Relaxed structures from a DFT study of an ordered monolayer of the phosphonic acid C10H6F17O3P (R-PO(OH)2 → RPO3* + H2, R = 1H,1H,2H,2H-perfluorodecyl) on bare Cu(111)

They can include metastable forms, forms that only their symmetry keeps from distorting, and reference structures, such as a clean host or a free molecule. Many lattices were held, and may come from another functional. Learned potentials proposed many of the starting structures, and made any amorphous part.

A slab (20 C, 40 Cu, 34 F, 8 H, 6 O and 2 P atoms), relaxed in rev-vdW-DF2 with the first 20 atoms held:
110
Lattice="10.07 4.3604 0 -2.5175 4.3604 0 0 0 42" pbc="T T F"
Cu 0 1.453 1
Cu 2.518 1.453 1
Cu -1.259 3.634 1
Cu 1.259 3.634 1
Cu 3.776 3.634 1
Cu 6.294 3.634 1
Cu 2.518 5.814 1
Cu 5.035 5.814 1
Cu 7.553 5.814 1
Cu 6.294 7.994 1
Cu 1.259 0.727 3.055
Cu 0 2.907 3.055
Cu 2.517 2.907 3.055
Cu 5.035 2.907 3.055
Cu 1.259 5.087 3.055
Cu 3.776 5.087 3.055
Cu 6.294 5.087 3.055
Cu 8.811 5.087 3.055
Cu 5.035 7.267 3.055
Cu 7.553 7.267 3.055
Cu 0.013 0.006 5.104
Cu 3.779 2.18 5.126
Cu 2.508 4.374 5.141
Cu 5.054 4.394 5.146
Cu 7.518 4.37 5.131
Cu 6.295 6.532 5.113
Cu 1.259 2.182 5.156
Cu 0.011 4.349 5.203
Cu 8.811 6.538 5.171
Cu 3.758 6.554 5.221
Cu 6.276 8.02 7.036
Cu 3.82 3.706 7.077
Cu -0.003 1.427 7.23
Cu 2.517 1.417 7.197
Cu 7.571 5.781 7.226
Cu -1.234 3.621 7.257
Cu 1.271 3.598 7.322
Cu 2.505 5.78 7.291
Cu 5.042 5.862 7.285
Cu 6.259 3.657 7.401
O 2.358 2.585 8.874
O -2.358 4.105 8.911
O 5.448 7.223 8.862
O 4.604 3.865 8.989
O 7.608 5.923 9.241
O 2.033 5.695 9.275
P 3.792 2.649 9.547
P 6.892 7.26 9.505
H 1.506 2.013 11.315
C 3.492 2.933 11.3
C 6.706 7.572 11.26
H 3.151 3.981 11.364
H 8.836 4.24 11.353
H 4.754 6.632 11.525
H 7.713 7.547 11.708
H 4.451 2.854 11.837
H 6.129 5.53 11.795
C 2.442 1.983 11.899
H 0.288 5.305 11.911
C 5.773 6.563 11.939
C 2.142 2.406 13.326
F 1.643 3.701 13.333
C 5.738 6.854 13.427
F -0.124 1.721 13.51
F 7.886 3.81 13.637
F 3.5 6.143 13.701
F -1.073 4.554 13.855
F 5.116 4.644 13.982
F 7 6.695 13.955
C 1.107 1.503 14.076
F 3.306 2.425 14.06
C 4.756 5.943 14.223
C 1.041 1.743 15.629
F 0.885 3.084 15.844
C 4.711 6.186 15.771
F 8.767 5.756 15.911
F 6.898 3.134 15.981
F 2.448 5.476 16.075
F 2.234 1.341 16.152
F 7.6 8.369 16.153
F 5.958 5.955 16.272
C -0.099 0.984 16.395
F 4.065 3.976 16.358
C 3.706 5.276 16.562
C -0.084 1.219 17.954
C 3.673 5.547 18.11
F -0.319 2.546 18.181
F 7.682 5.019 18.268
F 3.408 6.87 18.32
F 1.145 0.893 18.441
F 2.639 3.411 18.487
F 1.362 5.219 18.595
F 4.898 5.251 18.635
F 6.669 7.777 18.581
C 8.925 4.746 18.757
C 2.594 4.715 18.889
C 8.916 5.039 20.299
C 2.802 4.746 20.445
F 8.559 6.34 20.501
F 6.659 4.323 20.713
F 0.092 0.468 20.813
F 1.078 3.137 20.849
F 3.811 3.887 20.767
F 3.147 6.005 20.84
C 7.93 4.162 21.135
F 5.743 7.215 21.063
F 0.57 5.253 21.183
C 1.548 4.33 21.276
F 8.007 4.553 22.429
F 1.908 4.215 22.575

A slab (20 C, 40 Cu, 34 F, 8 H, 6 O and 2 P atoms), relaxed in rev-vdW-DF2 with the first 20 atoms held:
110
Lattice="10.07 4.3604 0 -2.5175 4.3604 0 0 0 42" pbc="T T F"
Cu 0 1.453 1
Cu 2.518 1.453 1
Cu -1.259 3.634 1
Cu 1.259 3.634 1
Cu 3.776 3.634 1
Cu 6.294 3.634 1
Cu 2.518 5.814 1
Cu 5.035 5.814 1
Cu 7.553 5.814 1
Cu 6.294 7.994 1
Cu 1.259 0.727 3.055
Cu 0 2.907 3.055
Cu 2.517 2.907 3.055
Cu 5.035 2.907 3.055
Cu 1.259 5.087 3.055
Cu 3.776 5.087 3.055
Cu 6.294 5.087 3.055
Cu 8.811 5.087 3.055
Cu 5.035 7.267 3.055
Cu 7.553 7.267 3.055
Cu 0.012 0.009 5.1
Cu 1.262 2.187 5.146
Cu 3.779 2.179 5.13
Cu 2.509 4.373 5.149
Cu 5.055 4.391 5.15
Cu 7.518 4.365 5.138
Cu 6.291 6.536 5.112
Cu 0.009 4.346 5.212
Cu 8.801 6.542 5.161
Cu 3.751 6.555 5.22
Cu 6.291 8.029 7.043
Cu 3.827 3.699 7.088
Cu 2.502 1.417 7.195
Cu -0.01 1.45 7.19
Cu 7.566 5.776 7.224
Cu -1.248 3.625 7.276
Cu 1.266 3.6 7.341
Cu 2.498 5.776 7.302
Cu 5.04 5.851 7.252
Cu 6.269 3.649 7.452
O 2.282 2.544 8.892
O 5.332 7.153 8.867
O 7.595 8.384 8.896
O 4.524 3.834 9.012
O 7.492 5.847 9.245
O 1.965 5.661 9.276
P 6.778 7.184 9.506
P 3.718 2.611 9.559
H 1.434 1.961 11.328
C 3.416 2.887 11.315
H 8.731 4.175 11.348
C 6.6 7.507 11.26
H 3.073 3.934 11.377
H 4.65 6.568 11.541
H 7.61 7.484 11.703
H 6.026 5.469 11.816
C 2.367 1.937 11.916
H 4.375 2.813 11.854
H 0.218 5.26 11.936
C 5.67 6.503 11.952
C 2.058 2.367 13.341
F 1.557 3.661 13.338
C 5.64 6.807 13.439
F -0.211 1.686 13.522
F 7.783 3.764 13.638
F 3.406 6.091 13.732
F -1.164 4.516 13.874
F 5.027 4.599 14.009
F 6.904 6.659 13.965
C 1.018 1.466 14.091
F 3.216 2.39 14.082
C 4.665 5.898 14.246
C 0.949 1.709 15.644
C 4.627 6.149 15.793
F 0.784 3.049 15.855
F 8.675 5.703 15.923
F 6.818 3.099 15.996
F 2.36 5.468 16.123
F 2.142 1.313 16.172
F 7.523 8.328 16.172
F 5.874 5.917 16.295
C -0.188 0.943 16.41
F 3.96 3.944 16.378
C 3.621 5.249 16.592
C -0.179 1.18 17.969
C 3.617 5.508 18.143
F -0.424 2.506 18.194
F 7.588 4.984 18.284
F 3.448 6.842 18.375
F 1.051 0.861 18.46
F 2.419 3.455 18.463
F 1.293 5.357 18.647
F 6.573 7.735 18.585
F 4.821 5.12 18.654
C 8.83 4.704 18.77
C 2.481 4.742 18.91
C 8.823 4.986 20.313
C 2.695 4.702 20.462
F 8.472 6.288 20.525
F 3.691 3.815 20.746
F 6.562 4.285 20.732
F -0.002 0.405 20.826
F 0.986 3.073 20.842
F 3.059 5.94 20.907
C 7.833 4.11 21.147
F 5.636 7.161 21.066
F 0.448 5.177 21.192
C 1.44 4.267 21.281
F 7.919 4.492 22.443
F 1.794 4.146 22.581

A slab (20 C, 40 Cu, 34 F, 8 H, 6 O and 2 P atoms), relaxed in rev-vdW-DF2 with the first 20 atoms held:
110
Lattice="10.07 4.3604 0 -2.5175 4.3604 0 0 0 42" pbc="T T F"
Cu 0 1.453 1
Cu 2.518 1.453 1
Cu -1.259 3.634 1
Cu 1.259 3.634 1
Cu 3.776 3.634 1
Cu 6.294 3.634 1
Cu 2.518 5.814 1
Cu 5.035 5.814 1
Cu 7.553 5.814 1
Cu 6.294 7.994 1
Cu 1.259 0.727 3.055
Cu 0 2.907 3.055
Cu 2.517 2.907 3.055
Cu 5.035 2.907 3.055
Cu 1.259 5.087 3.055
Cu 3.776 5.087 3.055
Cu 6.294 5.087 3.055
Cu 8.811 5.087 3.055
Cu 5.035 7.267 3.055
Cu 7.553 7.267 3.055
Cu 0.007 0.007 5.112
Cu 1.258 2.189 5.139
Cu 3.773 2.187 5.146
Cu 5.042 4.384 5.14
Cu 7.533 4.364 5.117
Cu 6.29 6.53 5.117
Cu 0.002 4.347 5.212
Cu 2.5 4.372 5.167
Cu 3.749 6.534 5.201
Cu 8.8 6.548 5.163
Cu 3.829 3.725 7.129
Cu 6.295 8.017 7.068
Cu -0.017 1.449 7.188
Cu 2.486 1.425 7.185
Cu 7.573 5.761 7.215
Cu -1.267 3.627 7.295
Cu 1.247 3.612 7.332
Cu 6.281 3.647 7.258
Cu 2.482 5.814 7.335
Cu 5.04 5.847 7.269
O 5.424 7.14 8.835
O 2.015 2.493 8.9
O 7.711 8.304 8.989
O 4.186 3.883 9.091
O 1.745 5.692 9.223
O 7.531 5.757 9.229
P 6.852 7.107 9.523
P 3.449 2.606 9.569
C 3.172 2.766 11.339
C 6.608 7.345 11.284
H 1.205 1.808 11.362
H 8.755 4.015 11.412
H 2.816 3.801 11.477
H 4.626 6.439 11.466
H 5.97 5.293 11.712
H 4.146 2.679 11.846
H 7.599 7.281 11.764
C 2.157 1.768 11.916
H 0.022 5.096 11.87
C 5.635 6.327 11.896
C 1.903 2.127 13.37
F 1.424 3.427 13.449
C 5.58 6.558 13.396
F -0.359 1.44 13.553
F 7.744 3.511 13.649
F 3.329 5.861 13.634
F -1.302 4.265 13.854
F 4.927 4.338 13.887
F 6.834 6.361 13.931
C 0.876 1.208 14.107
F 3.089 2.094 14.067
C 4.58 5.636 14.159
C 0.816 1.415 15.664
C 4.528 5.841 15.716
F 0.619 2.745 15.905
F 2.27 5.104 16.01
F 8.554 5.352 15.953
F 4.189 7.142 15.953
F 2.023 1.037 16.172
F 5.775 5.606 16.217
F 7.441 8.002 16.155
F 3.905 3.616 16.268
C -0.297 0.607 16.422
C 3.532 4.909 16.492
C -0.278 0.815 17.984
C 3.502 5.153 18.046
F -0.525 2.135 18.238
F 7.494 4.607 18.311
F 3.239 6.471 18.283
F 2.443 3.019 18.368
F 0.958 0.49 18.457
F 1.192 4.839 18.556
F 4.727 4.844 18.562
F 6.485 7.356 18.558
C 2.422 4.308 18.813
C 8.742 4.319 18.777
C 8.752 4.564 20.327
C 2.651 4.283 20.365
F 3.674 3.426 20.643
F 8.413 5.861 20.579
F 6.49 3.869 20.748
F 0.976 2.622 20.76
F 2.985 5.532 20.801
F 7.484 8.682 20.82
F 5.556 6.723 21.018
C 7.764 3.67 21.144
F 0.414 4.716 21.142
C 1.419 3.819 21.203
F 1.8 3.689 22.495
F 7.867 4.01 22.451

A slab (10 C, 24 Cu, 17 F, 4 H, 3 O and 1 P atoms), relaxed in rev-vdW-DF2 with the first 12 atoms held:
59
Lattice="5.035 4.3604 0 -2.5175 4.3604 0 0 0 42" pbc="T T F"
Cu 0 1.453 1
Cu -1.259 3.634 1
Cu 1.259 3.634 1
Cu 3.776 3.634 1
Cu 0 5.814 1
Cu 2.518 5.814 1
Cu 0 2.907 3.055
Cu 2.518 2.907 3.055
Cu -1.259 5.087 3.055
Cu 1.259 5.087 3.055
Cu 3.776 5.087 3.055
Cu 2.518 7.267 3.055
Cu -2.514 4.356 5.112
Cu 0.005 4.353 5.133
Cu 1.276 6.536 5.139
Cu 3.789 6.512 5.128
Cu 1.252 2.188 5.168
Cu 2.499 4.359 5.212
Cu -1.229 3.632 7.1
Cu 0.063 1.369 7.212
Cu 3.761 3.624 7.205
Cu 0.036 5.827 7.182
Cu 2.537 5.811 7.29
Cu 1.275 3.647 7.366
O 3.095 7.092 8.812
O 0.07 1.239 9.226
O 0.385 3.79 9.171
P -0.546 2.609 9.572
H 2.041 6.376 10.999
C -0.954 2.744 11.319
H -1.189 3.808 11.486
H 3.151 5.147 11.663
C 2.882 6.215 11.693
H -0.062 2.494 11.916
F 0.122 6.063 12.803
C 2.422 6.564 13.093
F 2.068 7.906 13.143
F 1.466 4.41 13.417
C 1.195 5.741 13.6
F 3.451 6.383 13.988
F 0.982 1.343 14.844
C 0.832 5.974 15.112
F 3.245 2.958 15.324
F -0.325 3.934 15.428
C -0.484 5.276 15.604
F 1.858 5.482 15.864
F 4.341 5.419 16.997
C -0.835 5.564 17.11
F 1.511 2.55 17.251
F 2.938 7.89 17.32
C 0.378 0.498 17.627
F 0.203 5.157 17.899
C 0.179 0.62 19.179
F 3.429 3.376 19.254
F 2.863 5.502 19.26
F 0.43 1.901 19.581
C 3.781 4.608 19.684
F -1.459 4.143 19.8
F 3.79 4.611 21.037

A slab (10 C, 24 Cu, 17 F, 4 H, 3 O and 1 P atoms), relaxed in rev-vdW-DF2 with the first 12 atoms held:
59
Lattice="5.035 4.3604 0 -2.5175 4.3604 0 0 0 42" pbc="T T F"
Cu 0 1.453 1
Cu -1.259 3.634 1
Cu 1.259 3.634 1
Cu 3.776 3.634 1
Cu 0 5.814 1
Cu 2.518 5.814 1
Cu 0 2.907 3.055
Cu 2.518 2.907 3.055
Cu -1.259 5.087 3.055
Cu 1.259 5.087 3.055
Cu 3.776 5.087 3.055
Cu 2.518 7.267 3.055
Cu 1.272 2.178 5.116
Cu -2.505 4.343 5.114
Cu 3.77 6.547 5.12
Cu 0.005 4.344 5.183
Cu 2.513 4.354 5.177
Cu 1.273 6.527 5.183
Cu 0.025 1.445 7.06
Cu 3.797 3.618 7.215
Cu -1.272 3.694 7.249
Cu 0.037 5.824 7.238
Cu 1.291 3.631 7.293
Cu 2.519 5.823 7.289
O 3.913 5.533 8.816
O 1.074 2.511 9
O -1.197 3.673 9.282
P -0.391 2.388 9.535
H 2.493 6.175 11.128
H 0.106 0.926 11.279
C -0.343 1.934 11.275
H 0.342 2.605 11.813
C 3.279 6.305 11.891
F 3.102 3.958 12.235
H 3.088 7.262 12.398
F 0.749 5.301 12.838
C 3.114 5.18 12.892
C 1.8 5.301 13.726
F 4.18 5.148 13.767
F 1.444 2.986 14.151
F 1.842 6.513 14.359
C 1.539 4.189 14.801
F -0.837 4.357 14.792
F 2.603 4.159 15.651
C 0.227 4.385 15.65
F -0.063 2.073 16.162
F 0.284 5.604 16.261
C -0.001 3.296 16.765
F 2.652 7.871 16.772
F 1.062 3.325 17.621
C -1.31 3.492 17.615
F 3.356 5.53 18.067
F -1.227 4.69 18.267
C 3.473 6.739 18.689
F 1.072 6.928 18.779
F -0.507 2.341 19.553
C 2.179 6.925 19.551
F 2.225 8.072 20.262
F 2.099 5.885 20.413

A slab (10 C, 24 Cu, 17 F, 4 H, 3 O and 1 P atoms), relaxed in rev-vdW-DF2 with the first 12 atoms held:
59
Lattice="5.035 4.3604 0 -2.5175 4.3604 0 0 0 42" pbc="T T F"
Cu 0 1.453 1
Cu -1.259 3.634 1
Cu 1.259 3.634 1
Cu 3.776 3.634 1
Cu 0 5.814 1
Cu 2.518 5.814 1
Cu 0 2.907 3.055
Cu 2.518 2.907 3.055
Cu -1.259 5.087 3.055
Cu 1.259 5.087 3.055
Cu 3.776 5.087 3.055
Cu 2.518 7.267 3.055
Cu 1.265 2.179 5.122
Cu -0.005 4.361 5.143
Cu 2.54 4.357 5.109
Cu -2.488 4.344 5.165
Cu 1.266 6.516 5.151
Cu 3.77 6.536 5.194
Cu 1.287 3.616 7.103
Cu 0.015 1.42 7.207
Cu 3.842 3.615 7.178
Cu -0.03 5.871 7.212
Cu 2.546 5.785 7.287
Cu -1.235 3.6 7.355
O 1.958 4.532 8.819
O -0.359 3.454 9.168
O -0.067 6.007 9.225
P 0.56 4.642 9.573
H 3.009 5.224 10.992
C 0.966 4.509 11.321
H 1.188 3.441 11.491
C 2.175 5.384 11.695
H 1.914 6.453 11.68
H 0.076 4.77 11.917
F -0.083 1.129 12.786
F 2.992 3.673 13.122
C 2.647 5.018 13.087
F -1.405 2.8 13.403
C 3.886 5.826 13.587
F 1.629 5.198 13.995
F 1.586 1.496 14.824
C 4.253 5.593 15.098
F 4.353 4.248 15.311
F 0.38 3.267 15.413
C 0.537 1.925 15.588
F 3.232 6.09 15.853
F 0.745 6.197 16.975
C 0.891 1.631 17.093
F -1.432 4.646 17.22
F 2.099 3.689 17.343
C 2.178 2.356 17.622
F -0.156 2.011 17.883
C 2.392 2.208 19.171
F 4.176 3.814 19.208
F 2.226 6.049 19.239
F -0.361 5.281 19.557
C 1.312 6.948 19.66
F 1.511 3.027 19.814
F 1.318 6.966 21.012

A slab (10 C, 28 Cu, 17 F, 4 H, 3 O and 1 P atoms), relaxed in rev-vdW-DF2 with the first 14 atoms held:
63
Lattice="5.035 4.3604 0 -6.2938 2.1802 0 0 0 42" pbc="T T F"
Cu -2.518 1.453 1
Cu 0 1.453 1
Cu -3.776 3.634 1
Cu -1.259 3.634 1
Cu 1.259 3.634 1
Cu 3.776 3.634 1
Cu 0 5.814 1
Cu -1.259 0.727 3.055
Cu -5.035 2.907 3.055
Cu -2.518 2.907 3.055
Cu 0 2.907 3.055
Cu 2.517 2.907 3.055
Cu -1.259 5.087 3.055
Cu 1.259 5.087 3.055
Cu -1.254 2.157 5.136
Cu 0.006 4.341 5.126
Cu 2.519 4.339 5.113
Cu -1.252 6.497 5.136
Cu 1.281 2.137 5.161
Cu -3.796 2.165 5.216
Cu -2.519 4.333 5.179
Cu -2.522 1.43 7.197
Cu 0.046 1.404 7.191
Cu -1.207 3.527 7.183
Cu 1.29 3.576 7.163
Cu 3.742 3.692 7.169
Cu 0.013 5.746 7.302
Cu -3.756 3.589 7.409
O -0.681 4.515 8.882
O 3.781 4.076 9.164
O -3.106 3.747 9.291
P -2.06 4.843 9.608
H 0.293 5.652 10.877
C -1.675 4.791 11.367
H -1.525 3.721 11.588
C -0.414 5.606 11.72
H -2.554 5.124 11.939
H -5.709 2.278 12.002
F -2.591 1.454 12.35
F 0.731 3.675 12.503
C 0.302 4.94 12.878
C -3.483 1.359 13.393
F -3.89 2.624 13.724
F -0.568 4.772 13.935
F -0.589 1.637 14.194
F 2.77 3.853 14.224
C 2.296 5.075 14.619
C -1.528 1.545 15.184
F -1.963 2.795 15.509
F 1.396 4.898 15.627
F 1.308 1.837 16.01
F 4.578 4.007 16.168
C -0.857 0.917 16.465
C 0.385 1.714 17.009
F -0.031 2.958 17.387
F -1.793 0.872 17.458
F -4.697 2.009 17.852
F -3.047 4.254 17.903
C 1.097 1.039 18.233
C -4.003 4.037 18.833
F 0.193 0.85 19.239
F 1.876 3.044 19.324
F -3.463 3.316 19.843

A slab (10 C, 28 Cu, 17 F, 4 H, 3 O and 1 P atoms), relaxed in rev-vdW-DF2 with the first 14 atoms held:
63
Lattice="5.035 4.3604 0 -6.2938 2.1802 0 0 0 42" pbc="T T F"
Cu -2.518 1.453 1
Cu 0 1.453 1
Cu -3.776 3.634 1
Cu -1.259 3.634 1
Cu 1.259 3.634 1
Cu 3.776 3.634 1
Cu 0 5.814 1
Cu -1.259 0.727 3.055
Cu -5.035 2.907 3.055
Cu -2.518 2.907 3.055
Cu 0 2.907 3.055
Cu 2.517 2.907 3.055
Cu -1.259 5.087 3.055
Cu 1.259 5.087 3.055
Cu -1.253 2.159 5.139
Cu 0.007 4.341 5.127
Cu 2.521 4.341 5.11
Cu -1.249 6.498 5.134
Cu 1.284 2.139 5.158
Cu -3.794 2.166 5.218
Cu -2.517 4.334 5.179
Cu -2.518 1.434 7.2
Cu 0.051 1.41 7.189
Cu -1.202 3.532 7.187
Cu 1.295 3.579 7.157
Cu 3.747 3.696 7.16
Cu 0.016 5.749 7.303
Cu -3.753 3.593 7.412
O -0.691 4.527 8.888
O 3.783 4.101 9.152
O -3.122 3.777 9.294
P -2.069 4.868 9.606
H 0.281 5.667 10.889
C -1.698 4.829 11.367
H -1.545 3.762 11.599
C -0.442 5.651 11.721
H -2.582 5.166 11.931
H -5.736 2.332 11.966
F -2.633 1.504 12.374
F 0.666 3.734 12.583
C 0.25 5.016 12.91
C -3.531 1.436 13.415
F -3.928 2.711 13.72
F -0.634 4.895 13.962
F -0.638 1.698 14.22
F 2.694 3.932 14.29
C 2.235 5.169 14.656
C -1.581 1.633 15.208
F -2.002 2.894 15.51
F 1.327 5.026 15.664
F 1.259 1.903 16.056
F 4.509 4.104 16.224
C -0.922 1.019 16.501
C 0.32 1.816 17.044
F -0.087 3.074 17.385
F -1.863 0.992 17.49
F -4.81 2.114 17.963
F -3.106 4.311 17.963
C 1.005 1.167 18.297
C 2.209 1.981 18.883
F 0.088 1.031 19.299
F 1.817 3.199 19.312
F -3.584 3.474 19.935

A slab (10 C, 28 Cu, 17 F, 4 H, 3 O and 1 P atoms), relaxed in rev-vdW-DF2 with the first 14 atoms held:
63
Lattice="5.035 4.3604 0 -6.2938 2.1802 0 0 0 42" pbc="T T F"
Cu -2.518 1.453 1
Cu 0 1.453 1
Cu -3.776 3.634 1
Cu -1.259 3.634 1
Cu 1.259 3.634 1
Cu 3.776 3.634 1
Cu 0 5.814 1
Cu -1.259 0.727 3.055
Cu -5.035 2.907 3.055
Cu -2.518 2.907 3.055
Cu 0 2.907 3.055
Cu 2.517 2.907 3.055
Cu -1.259 5.087 3.055
Cu 1.259 5.087 3.055
Cu -2.524 4.335 5.13
Cu 0.002 4.336 5.119
Cu -1.254 6.523 5.119
Cu -1.259 2.122 5.194
Cu -3.769 2.175 5.164
Cu 1.258 2.151 5.183
Cu 2.506 4.346 5.151
Cu -0.055 5.744 7.135
Cu -1.244 3.579 7.174
Cu 1.237 3.614 7.233
Cu 3.77 3.628 7.16
Cu -2.523 1.424 7.297
Cu 0.003 1.433 7.331
Cu -3.717 3.702 7.258
O -5.798 2.34 8.927
O 1.481 5.486 9.014
O -3.646 3.684 9.285
P -4.357 2.353 9.578
H 0.321 4.281 11.088
C -4.552 2.085 11.344
H -1.246 5.096 11.341
C -0.184 5.091 11.637
H -3.541 2.125 11.784
H -5.134 2.92 11.762
F -0.419 2.478 12.686
C -0.079 4.795 13.119
F -2.116 3.635 13.526
F 1.254 4.711 13.481
C -0.756 3.468 13.581
F -0.637 5.823 13.847
F -1.521 0.965 14.728
F 0.924 2.47 14.944
C -0.334 3.003 15.021
C -1.275 1.928 15.662
F -0.309 4.097 15.834
F -2.453 2.525 16.014
F 0.297 0.355 16.532
C -0.658 1.244 16.935
F 2.472 4.157 16.996
F -0.073 2.204 17.708
C 3.328 4.838 17.813
F -1.978 4.865 18.105
F -2.422 1.389 18.537
C 3.986 3.81 18.8
F -6.207 2.17 19.335
F 1.846 3.014 19.534
C 3.066 3.379 19.989
F -2.664 4.503 20.617
F 2.923 4.381 20.881
